Relaxed surfaces of SiZrO (P4/nmm)

Miller indices refer to the conventional cell with roughly a = 3.3 Å, c = 7.0 Å. A slab's termination, or an adsorbate's site, needn't be the most stable one. Unless it was free, the lattice is the bulk crystal's, which may come from another functional.

A (001) slab (4 O, 4 Si and 4 Zr atoms), relaxed in r2SCAN:
12
Lattice="3.2976 0 0 0 3.2976 0 0 0 28.0027" pbc="T T F"
O 2.473 2.473 7.548
Zr 0.824 0.824 8.138
Si 2.473 0.824 10.354
Si 0.824 2.473 10.354
Zr 2.473 2.473 12.609
O 0.824 0.824 13.201
O 2.473 2.473 14.801
Zr 0.824 0.824 15.394
Si 2.473 0.824 17.649
Si 0.824 2.473 17.649
Zr 2.473 2.473 19.864
O 0.824 0.824 20.455
